Relaxed surfaces of Ir2AlReY4CaH24 (R3m)

Miller indices refer to the conventional cell with roughly a = 4.9 Å, c = 47.9 Å. A slab's termination, or an adsorbate's site, needn't be the most stable one. Unless it was free, the lattice is the bulk crystal's, which may come from another functional.

A (10-17) slab (3 Al, 3 Ca, 72 H, 6 Ir, 3 Re and 12 Y atoms), relaxed in r2SCAN with the first 41 atoms held:
99
Lattice="4.8995 0 0 -2.4497 18.8751 0 0 0 27.4958" pbc="T T F"
Ir 0 16.606 11.542
Y 0 11.058 11.637
H 1.232 1.584 11.665
H 3.668 1.584 11.665
H 2.45 10.999 11.678
H -1.131 9.047 12.11
H 1.131 9.047 12.11
H 0 18.139 12.203
Ca 2.45 7.133 12.394
Al 2.45 12.546 12.382
H 0 6.99 12.539
H -1.177 16.15 12.621
H 1.177 16.15 12.621
H 1.207 4.814 12.98
H 3.692 4.814 12.98
H 2.45 14.132 13.035
Ir 0 8.528 13.197
H 2.45 2.69 13.461
H -1.228 12.109 13.48
H 1.228 12.109 13.48
Y 0 2.469 13.607
H 0 10.074 13.778
H 1.184 0.414 14.07
H 3.716 0.414 14.07
Re 2.45 4.327 14.123
H 1.183 8.065 14.284
H 3.716 8.065 14.284
Y 0 17.279 14.45
H 2.45 17.307 14.498
Y 0 5.943 14.789
H 2.45 5.943 14.813
H -1.202 15.266 14.875
H 1.202 15.266 14.875
Y 2.45 13.284 15.25
Ir 2.45 18.831 15.155
H 1.218 3.809 15.277
H 3.681 3.809 15.277
H 0 13.225 15.291
H -1.318 11.272 15.722
H 1.318 11.272 15.722
H 0 1.489 15.816
H -1.314 10.606 7.596
H 1.314 10.606 7.596
H 0 8.763 8.175
H 1.297 6.683 8.288
H 3.602 6.683 8.288
Y 2.45 8.94 8.427
H 2.45 4.653 8.563
Al 0 10.494 8.644
Ca 0 4.566 8.779
H 1.257 2.454 9.316
H 3.642 2.454 9.316
Ir 2.45 6.123 9.35
H 0 11.923 9.515
H -1.191 9.934 9.844
H 1.191 9.934 9.844
H 0 0.375 9.861
H 2.45 7.58 10.142
Y 2.45 0.395 10.225
H 1.275 5.666 10.445
H 3.624 5.666 10.445
Re 0 2.043 10.49
H -1.197 17.068 10.459
H 1.197 17.068 10.459
H 0 15.06 10.915
H 0 3.679 11.133
H -1.297 13.156 11.225
H 1.297 13.156 11.225
Y 2.45 15.088 11.18
Y 2.45 3.708 11.276
Ca 0 9.439 16.077
Al 0 14.77 16.103
H 2.45 9.165 16.167
H -1.297 18.353 16.24
H 1.297 18.353 16.24
H 0 16.455 16.435
H 1.255 7.123 16.5
H 3.645 7.123 16.5
Ir 2.45 10.737 16.824
H -1.35 14.218 16.901
H 1.35 14.218 16.901
H 0 4.937 17.073
Y 2.45 4.748 17.377
H 2.45 12.241 17.453
H 1.26 2.67 17.581
H 3.64 2.67 17.581
Re 0 6.616 17.614
H 2.45 0.528 17.984
Y 0 0.855 17.97
H -1.317 10.33 17.983
H 1.317 10.33 17.983
Y 2.45 8.183 18.239
H 0 8.222 18.36
Ir 2.45 2.092 18.63
H 1.259 6.159 18.784
H 3.64 6.159 18.784
H 2.45 3.541 19.414
H 1.332 1.646 19.757
H 3.567 1.646 19.757

A (11-20) slab (5 Al, 5 Ca, 120 H, 10 Ir, 5 Re and 20 Y atoms), relaxed in r2SCAN with the first 49 atoms held:
165
Lattice="8.4861 0 0 2.8287 16.0701 0 0 0 27.5839" pbc="T T F"
H 0.683 0.907 12.526
H 7.789 5.225 12.549
H 4.974 7.309 12.526
H 6.311 9.285 12.474
H 9.18 13.13 12.544
H 10.636 15.065 12.519
H 4.926 0.907 12.608
H 2.118 3.165 12.574
H 6.361 3.165 12.56
H 3.546 5.225 12.585
H 9.217 7.309 12.609
H 3.538 11.174 12.57
H 7.781 11.174 12.564
H 4.937 13.13 12.59
H 6.392 15.065 12.615
H 2.068 9.285 12.661
H 2.876 0.907 13.792
Y 4.243 2.9 13.792
H 8.494 3.165 13.792
Re 7.072 4.211 13.792
Y 1.414 5.237 13.792
H 5.637 5.225 13.792
H 2.781 7.309 13.792
Ca 7.072 7.507 13.792
Ir 9.9 8.273 13.792
H 8.594 9.285 13.792
H 5.654 11.174 13.792
Y 9.9 11.246 13.792
Al 4.243 12.121 13.792
H 2.855 13.13 13.792
Y 4.243 15.067 13.792
H 8.43 15.065 13.792
Ir 7.072 16.019 13.792
H 2.068 9.285 14.923
H 4.926 0.907 14.976
H 2.118 3.165 15.01
H 6.361 3.165 15.024
H 3.546 5.225 14.999
H 7.789 5.225 15.034
H 9.217 7.309 14.975
H 3.538 11.174 15.014
H 7.781 11.174 15.02
H 4.937 13.13 14.994
H 9.18 13.13 15.04
H 6.392 15.065 14.969
H 0.683 0.907 15.058
H 4.974 7.309 15.058
H 6.311 9.285 15.11
H 10.636 15.065 15.065
H 9.108 7.335 7.515
H 1.983 9.162 7.553
H 3.293 11.121 7.746
H 4.845 13.314 7.726
H 4.884 0.855 7.818
H 7.72 5.289 7.771
H 6.399 15.133 7.819
H 6.271 3.235 7.864
H 2.644 7.208 8.589
Ir 9.809 8.221 8.724
H 8.527 9.297 8.743
Al 4.309 12.056 8.689
Ca 6.96 7.368 8.798
H 2.852 13.073 8.921
H 8.355 15.098 8.929
H 2.813 0.968 8.974
H 8.513 3.27 8.97
Y 1.206 5.27 8.977
H 5.589 5.262 8.983
H 5.658 11.138 9.043
Ir 7.014 16.052 9.032
Re 7.051 4.278 9.074
Y 4.543 2.804 9.166
Y 10.093 11.107 9.164
Y 4.423 14.937 9.172
H 2.159 9.135 9.852
H 2.15 3.195 10.039
H 9.122 7.281 9.955
H 3.503 5.265 10.065
H 4.936 7.346 10.131
H 7.877 11.128 10.086
H 3.573 11.162 10.07
H 4.915 13.059 10.065
H 9.223 13.061 10.132
H 0.688 0.889 10.155
H 4.956 0.897 10.229
H 7.757 5.385 10.234
H 6.306 9.27 10.169
H 6.383 15.054 10.232
H 10.647 15.055 10.163
H 6.437 3.149 10.276
H 7.139 0.893 11.329
Y 8.476 2.915 11.341
Re 2.819 4.232 11.314
H 1.383 5.244 11.308
H 7.019 7.354 11.3
Ca 2.787 7.497 11.271
Ir 5.642 8.289 11.321
Y 5.582 11.242 11.281
Al 8.462 12.11 11.345
H 7.096 13.107 11.295
Y 8.492 15.057 11.34
Ir 2.834 16.007 11.349
H 4.247 3.195 11.398
Y 5.665 5.286 11.378
H 4.316 9.284 11.36
H 9.909 11.15 11.379
H 4.197 15.044 11.416
Y 8.476 2.915 16.243
H 4.247 3.195 16.186
Y 5.665 5.286 16.206
H 4.316 9.284 16.224
H 9.909 11.15 16.205
Al 8.462 12.11 16.239
H 4.197 15.044 16.168
Y 8.492 15.057 16.244
Ir 2.834 16.007 16.235
H 7.139 0.893 16.255
Re 2.819 4.232 16.27
H 1.383 5.244 16.276
H 7.019 7.354 16.284
Ca 2.787 7.497 16.313
Ir 5.642 8.289 16.263
Y 5.582 11.242 16.303
H 7.096 13.107 16.289
H 6.437 3.149 17.308
H 0.688 0.889 17.429
H 4.956 0.897 17.355
H 7.757 5.385 17.35
H 6.306 9.27 17.415
H 6.383 15.054 17.352
H 10.647 15.055 17.421
H 2.15 3.195 17.545
H 3.503 5.265 17.518
H 4.936 7.346 17.453
H 7.877 11.128 17.498
H 3.573 11.162 17.514
H 4.915 13.059 17.519
H 9.223 13.061 17.452
H 9.122 7.281 17.629
H 2.159 9.135 17.732
Y 4.543 2.804 18.418
Y 10.093 11.107 18.42
Y 4.423 14.937 18.412
Re 7.051 4.278 18.51
H 5.658 11.138 18.541
H 2.813 0.968 18.61
H 8.513 3.27 18.614
Y 1.206 5.27 18.607
H 5.589 5.262 18.601
Ir 7.014 16.052 18.552
H 2.852 13.073 18.663
H 8.355 15.098 18.655
Ca 6.96 7.368 18.786
H 8.527 9.297 18.841
Ir 9.809 8.221 18.86
Al 4.309 12.056 18.894
H 2.644 7.208 18.995
H 6.271 3.235 19.72
H 4.884 0.855 19.766
H 7.72 5.289 19.813
H 3.293 11.121 19.838
H 6.399 15.133 19.765
H 4.845 13.314 19.858
H 1.983 9.162 20.031
H 9.108 7.335 20.069

A (0001) slab (1 Al, 1 Ca, 24 H, 2 Ir, 1 Re and 4 Y atoms), relaxed in r2SCAN with the first 12 atoms held:
33
Lattice="4.8995 0 0 -2.4497 4.2431 0 0 0 29.2986" pbc="T T F"
Al 0 2.829 12.463
H 0 1.441 13.471
H -1.202 3.523 13.471
H 1.202 3.523 13.471
H 1.273 0.735 15.406
H 3.626 0.735 15.406
Y 0 2.829 15.408
H 2.45 2.773 15.406
Ir 2.45 1.414 16.36
H 2.45 0.048 17.319
H 1.266 2.098 17.319
H 3.633 2.098 17.319
H 0 1.322 7.55
H -1.305 3.582 7.55
H 1.305 3.582 7.55
Ca 2.45 1.414 7.814
Ir 0 0 8.555
H 1.159 0.669 9.555
H 3.74 0.669 9.555
H 2.45 2.905 9.555
Y 0 0 11.401
H -1.218 2.125 11.51
H 1.218 2.125 11.51
H 0 4.235 11.51
Y 2.45 1.414 19.203
H 0 1.409 19.588
H -1.23 3.539 19.588
H 1.23 3.539 19.588
Re 0 0 20.667
Y 0 2.829 21.498
H 1.234 0.713 21.701
H 3.665 0.713 21.701
H 2.45 2.818 21.701
